Relaxed structures: I41/amd ZrSiO4(110) on Fddd Ag2SO4(111)

3 cells of ZrSiO4(110) on 2 of Ag2SO4(111), with [001] along [1-10]; the film is strained by −2.4% and −3.2% in the plane and +3.5% along its normal. The learned potential PET-MAD placed the film on the substrate, for up to three pairs of terminations. DFT then relaxed up to 6 Å on each side of the interface, with the rest of the substrate held and the rest of the film rigid, and the same atoms of each slab alone.

The interface (32 Ag, 160 O, 16 S, 24 Si and 24 Zr atoms), relaxed in r2SCAN+rVV10:
256
Lattice="5.841 0 0 2.8542 13.5786 0 0 0 51.2" pbc="T T F"
O 5.578 0.967 6.844
O 7.005 7.757 6.844
Ag 1.627 2.108 6.894
Ag 3.054 8.898 6.894
O 3.857 2.684 7.103
O 5.284 9.473 7.103
S 4.5 1.468 7.708
Ag 4.526 4.85 7.742
S 5.927 8.258 7.708
Ag 5.953 11.639 7.742
O 1.039 4.238 7.775
O 2.466 11.027 7.775
O 3.435 0.432 7.851
O 4.862 7.221 7.851
O 2.634 5.598 9.012
O 4.061 12.387 9.012
O 5.037 1.824 9.061
S 1.538 4.608 9.114
O 6.464 8.613 9.061
S 2.965 11.397 9.114
Ag 1.681 1.051 9.521
Ag 3.108 7.841 9.521
O 2.076 3.402 9.829
O 3.503 10.192 9.829
O 6.255 5.173 9.913
O 7.682 11.962 9.913
Ag 4.43 3.867 10.515
Ag 5.856 10.656 10.515
Ag 4.33 0.468 10.949
Ag 5.757 7.258 10.949
O 1.024 1.08 11.801
O 2.451 7.869 11.801
O 3.959 5.957 11.963
O 5.386 12.746 11.963
Ag 1.468 3.375 12.243
Ag 2.895 10.164 12.243
O 3.944 2.416 12.332
O 5.371 9.205 12.332
O 1.616 5.732 12.53
O 3.043 12.521 12.53
S 2.788 6.642 12.564
S 4.215 13.431 12.564
S 4.281 2.783 13.73
S 5.708 9.573 13.73
O 5.453 3.694 13.764
O 6.88 10.483 13.764
O 1.698 0.22 13.961
O 3.125 7.01 13.961
Ag 5.601 6.051 14.05
Ag 7.029 12.84 14.05
O 3.11 3.468 14.33
O 4.537 10.258 14.33
O 4.618 1.556 14.493
O 6.045 8.345 14.493
Ag 1.254 2.192 15.216
Ag 2.681 8.981 15.216
Ag 2.961 5.378 15.741
Ag 4.388 12.167 15.741
O 5.438 6.014 16.465
O 6.865 12.803 16.465
O 1.105 4.101 16.627
O 2.532 10.891 16.627
Ag 4.455 1.519 16.907
Ag 5.882 8.309 16.907
O 1.09 0.56 16.996
O 2.517 7.349 16.996
O 4.603 3.876 17.194
S 5.775 4.786 17.228
O 6.03 10.665 17.194
S 7.202 11.576 17.228
S 1.427 0.928 18.394
O 2.599 1.838 18.428
S 2.854 7.717 18.394
O 4.026 8.627 18.428
O 6.112 5.154 18.625
O 7.539 11.943 18.625
Ag 2.747 4.195 18.714
Ag 4.174 10.984 18.714
O 6.096 1.613 18.994
O 7.524 8.402 18.994
O 4.63 13.263 19.144
O 3.192 6.476 19.154
Ag 4.145 0.371 19.882
Ag 5.804 7.13 20.077
Ag 5.784 3.85 20.503
Ag 7.194 10.478 20.572
O 2.299 3.832 21.03
O 3.652 10.832 20.99
O 2.162 1.387 21.232
O 5.457 9.208 21.217
Ag 3.475 13.114 21.254
O 4.281 2.474 21.454
Ag 3.479 6.315 21.472
S 2.815 2.605 21.712
S 4.235 9.754 21.896
O 3.218 8.667 21.956
O 7.172 6.56 22.369
O 5.116 5.39 22.713
O 7.057 12.295 23.083
O 5.736 0.567 23.179
O 2.543 2.73 23.169
O 4.539 10.316 23.195
Ag 5.93 2.933 23.424
S 6.224 6.135 23.407
Ag 4.856 12.983 23.648
Ag 7.646 8.98 23.751
S 7.749 13.212 23.997
O 5.731 7.301 24.179
Ag 3.469 4.291 24.3
O 6.815 5.183 24.407
O 3.936 0.427 24.796
O 2.794 12.484 24.929
O 1.632 1.277 25.511
O 5.115 2.731 25.62
O 2.182 7.303 25.614
O 7.471 10.149 25.627
O 5.112 11.664 25.585
O 4.412 5.584 25.68
Si 0.467 1.952 26.408
Si 3.313 6.501 26.428
Si 6.276 10.918 26.411
Zr 3.388 1.847 26.504
Zr 6.265 6.442 26.453
Zr 3.347 11.019 26.524
O 5.321 1.01 27.317
O 1.494 2.829 27.321
O 2.291 5.589 27.32
O 4.406 7.384 27.252
O 5.233 10.035 27.309
O 7.255 11.835 27.352
O 2.982 0.503 28.013
O 3.775 3.3 28.007
O 5.872 5.048 27.995
O 6.67 7.833 28.009
O 2.942 9.579 28.028
O 3.739 12.361 28.039
Zr 1.908 4.189 28.874
Si 4.827 4.176 28.861
Si 1.884 8.701 28.871
Zr 4.808 8.702 28.88
Si 4.789 13.231 28.901
Zr 7.71 13.226 28.879
O 5.879 3.334 29.747
O 3.778 5.034 29.737
O 2.938 7.84 29.738
O 0.883 0.506 29.761
O 6.679 9.549 29.757
O 5.839 12.389 29.771
O 4.431 1.066 30.413
O 2.327 2.765 30.418
O 1.491 5.592 30.422
O 5.225 7.289 30.419
O 4.391 10.121 30.419
O 8.127 11.82 30.418
Zr 0.461 1.917 31.295
Si 3.381 1.915 31.293
Zr 3.359 6.443 31.295
Si 6.279 6.442 31.293
Si 3.337 10.968 31.293
Zr 6.257 10.969 31.295
O 2.333 1.072 32.178
O 4.428 2.762 32.177
O 5.231 5.598 32.178
O 7.326 7.288 32.177
O 2.288 10.124 32.178
O 4.384 11.814 32.177
O 5.9 0.498 32.829
O 0.862 3.335 32.828
O 2.958 5.024 32.829
O 3.76 7.861 32.828
O 5.856 9.55 32.829
O 6.659 12.387 32.828
Si 1.91 4.178 33.714
Zr 4.832 4.181 33.712
Zr 1.889 8.707 33.712
Si 4.809 8.705 33.714
Zr 4.788 13.233 33.712
Si 7.707 13.231 33.714
O 3.8 0.49 34.599
O 2.963 3.339 34.598
O 6.699 5.016 34.599
O 5.861 7.865 34.598
O 3.756 9.543 34.599
O 2.918 12.391 34.598
O 1.513 1.076 35.242
O 5.249 2.753 35.24
O 4.412 5.602 35.242
O 2.306 7.279 35.24
O 7.31 10.129 35.242
O 5.204 11.805 35.24
Si 0.46 1.915 36.127
Zr 3.381 1.917 36.128
Si 3.359 6.442 36.127
Zr 6.28 6.443 36.128
Zr 3.337 10.969 36.128
Si 6.257 10.968 36.127
O 5.253 1.072 37.012
O 1.508 2.762 37.011
O 2.31 5.598 37.012
O 4.406 7.288 37.011
O 5.209 10.124 37.012
O 7.304 11.814 37.011
O 2.98 0.498 37.663
O 3.782 3.335 37.661
O 5.878 5.024 37.663
O 6.681 7.861 37.661
O 2.936 9.55 37.663
O 3.738 12.387 37.661
Zr 1.911 4.181 38.545
Si 4.831 4.178 38.547
Si 1.888 8.705 38.547
Zr 4.81 8.707 38.545
Si 4.786 13.231 38.547
Zr 7.708 13.233 38.545
O 0.882 0.496 39.431
O 5.882 3.333 39.428
O 3.78 5.022 39.431
O 2.939 7.859 39.428
O 6.679 9.548 39.431
O 5.838 12.386 39.428
O 4.437 1.07 40.075
O 2.326 2.761 40.073
O 1.494 5.596 40.075
O 5.224 7.287 40.073
O 4.393 10.122 40.075
O 8.123 11.814 40.073
Si 3.382 1.917 40.937
Si 6.28 6.443 40.937
Si 3.337 10.969 40.937
Zr 0.462 1.918 40.976
Zr 3.36 6.444 40.976
Zr 6.259 10.97 40.976
O 2.341 1.036 41.803
O 4.422 2.802 41.798
O 5.239 5.563 41.803
O 7.321 7.329 41.798
O 2.297 10.089 41.803
O 4.378 11.855 41.798
O 5.812 0.608 42.57
O 0.954 3.229 42.567
O 2.869 5.134 42.57
O 3.853 7.755 42.567
O 5.768 9.66 42.57
O 6.751 12.281 42.567
Zr 4.834 4.179 43.277
Zr 1.892 8.706 43.277
Zr 4.79 13.232 43.277
Si 1.913 4.18 43.536
Si 4.811 8.706 43.536
Si 7.71 13.232 43.536
O 3.577 0.273 44.342
O 3.192 3.554 44.337
O 6.475 4.799 44.342
O 6.09 8.08 44.337
O 3.533 9.325 44.342
O 3.148 12.606 44.337

The strained slab of I41/amd ZrSiO4(110) alone (96 O, 24 Si and 24 Zr atoms), relaxed in r2SCAN+rVV10:
144
Lattice="5.841 0 0 2.8542 13.5786 0 0 0 32" pbc="T T F"
O 1.735 1.279 6.595
O 5.026 2.558 6.59
O 4.634 5.805 6.595
O 2.084 7.084 6.59
O 7.532 10.332 6.595
O 4.982 11.61 6.589
Si 0.461 1.923 7.389
Si 3.359 6.449 7.389
Si 6.257 10.975 7.389
Zr 3.381 1.923 7.636
Zr 6.279 6.449 7.636
Zr 3.337 10.975 7.636
O 1.423 2.876 8.346
O 4.321 7.402 8.346
O 7.22 11.929 8.346
O 5.34 0.978 8.356
O 2.398 5.504 8.356
O 5.296 10.03 8.356
O 2.977 0.541 9.123
O 3.785 3.309 9.118
O 5.875 5.068 9.123
O 6.683 7.835 9.118
O 2.933 9.594 9.123
O 3.74 12.361 9.118
Zr 1.91 4.186 9.946
Zr 4.808 8.713 9.946
Zr 7.707 13.239 9.946
Si 4.83 4.186 9.981
Si 1.888 8.712 9.981
Si 4.786 13.239 9.981
O 0.878 0.506 10.847
O 5.885 3.336 10.842
O 3.776 5.033 10.847
O 2.942 7.862 10.842
O 6.675 9.559 10.846
O 5.84 12.388 10.842
O 4.433 1.075 11.493
O 2.33 2.768 11.491
O 1.49 5.601 11.493
O 5.228 7.294 11.491
O 4.388 10.127 11.493
O 8.126 11.82 11.491
Zr 0.461 1.923 12.375
Si 3.381 1.922 12.374
Zr 3.359 6.45 12.375
Si 6.279 6.449 12.374
Si 3.337 10.975 12.374
Zr 6.258 10.976 12.375
O 2.333 1.078 13.259
O 4.428 2.769 13.258
O 5.231 5.605 13.259
O 7.326 7.295 13.258
O 2.288 10.131 13.259
O 4.384 11.821 13.258
O 5.9 0.504 13.91
O 0.862 3.342 13.908
O 2.958 5.031 13.91
O 3.76 7.868 13.908
O 5.856 9.557 13.91
O 6.659 12.394 13.908
Si 1.91 4.185 14.794
Zr 4.832 4.188 14.792
Zr 1.889 8.714 14.792
Si 4.809 8.711 14.794
Zr 4.788 13.24 14.792
Si 7.707 13.238 14.794
O 3.8 0.497 15.68
O 2.963 3.345 15.678
O 6.699 5.023 15.68
O 5.861 7.872 15.678
O 3.756 9.55 15.68
O 2.918 12.398 15.678
O 1.513 1.083 16.322
O 5.249 2.759 16.321
O 4.412 5.609 16.322
O 2.306 7.286 16.321
O 7.31 10.135 16.322
O 5.204 11.812 16.321
Si 0.46 1.922 17.207
Zr 3.381 1.923 17.209
Si 3.359 6.449 17.207
Zr 6.28 6.45 17.209
Zr 3.337 10.976 17.209
Si 6.257 10.975 17.207
O 5.253 1.078 18.092
O 1.508 2.769 18.091
O 2.31 5.605 18.092
O 4.406 7.295 18.091
O 5.209 10.131 18.092
O 7.304 11.821 18.091
O 2.98 0.504 18.743
O 3.782 3.342 18.742
O 5.878 5.031 18.743
O 6.681 7.868 18.742
O 2.936 9.557 18.743
O 3.738 12.394 18.742
Zr 1.911 4.188 19.626
Si 4.831 4.185 19.628
Si 1.888 8.711 19.628
Zr 4.81 8.714 19.626
Si 4.786 13.238 19.628
Zr 7.708 13.24 19.626
O 0.882 0.503 20.511
O 5.882 3.34 20.509
O 3.78 5.029 20.511
O 2.939 7.866 20.509
O 6.679 9.555 20.511
O 5.838 12.392 20.509
O 4.437 1.077 21.155
O 2.326 2.768 21.154
O 1.494 5.603 21.155
O 5.224 7.294 21.154
O 4.393 10.129 21.155
O 8.123 11.82 21.154
Si 3.382 1.924 22.017
Si 6.28 6.45 22.017
Si 3.337 10.976 22.017
Zr 0.462 1.925 22.057
Zr 3.36 6.451 22.057
Zr 6.259 10.977 22.057
O 2.341 1.043 22.884
O 4.422 2.809 22.879
O 5.239 5.57 22.884
O 7.321 7.335 22.879
O 2.297 10.096 22.884
O 4.378 11.861 22.879
O 0.954 3.236 23.647
O 3.853 7.762 23.647
O 6.751 12.288 23.647
O 5.812 0.615 23.65
O 2.869 5.141 23.65
O 5.768 9.667 23.65
Zr 4.834 4.186 24.358
Zr 1.892 8.713 24.358
Zr 4.79 13.239 24.358
Si 1.913 4.187 24.616
Si 4.811 8.713 24.616
Si 7.71 13.239 24.616
O 3.577 0.28 25.422
O 3.192 3.561 25.417
O 6.475 4.806 25.422
O 6.09 8.087 25.417
O 3.533 9.332 25.422
O 3.148 12.613 25.417
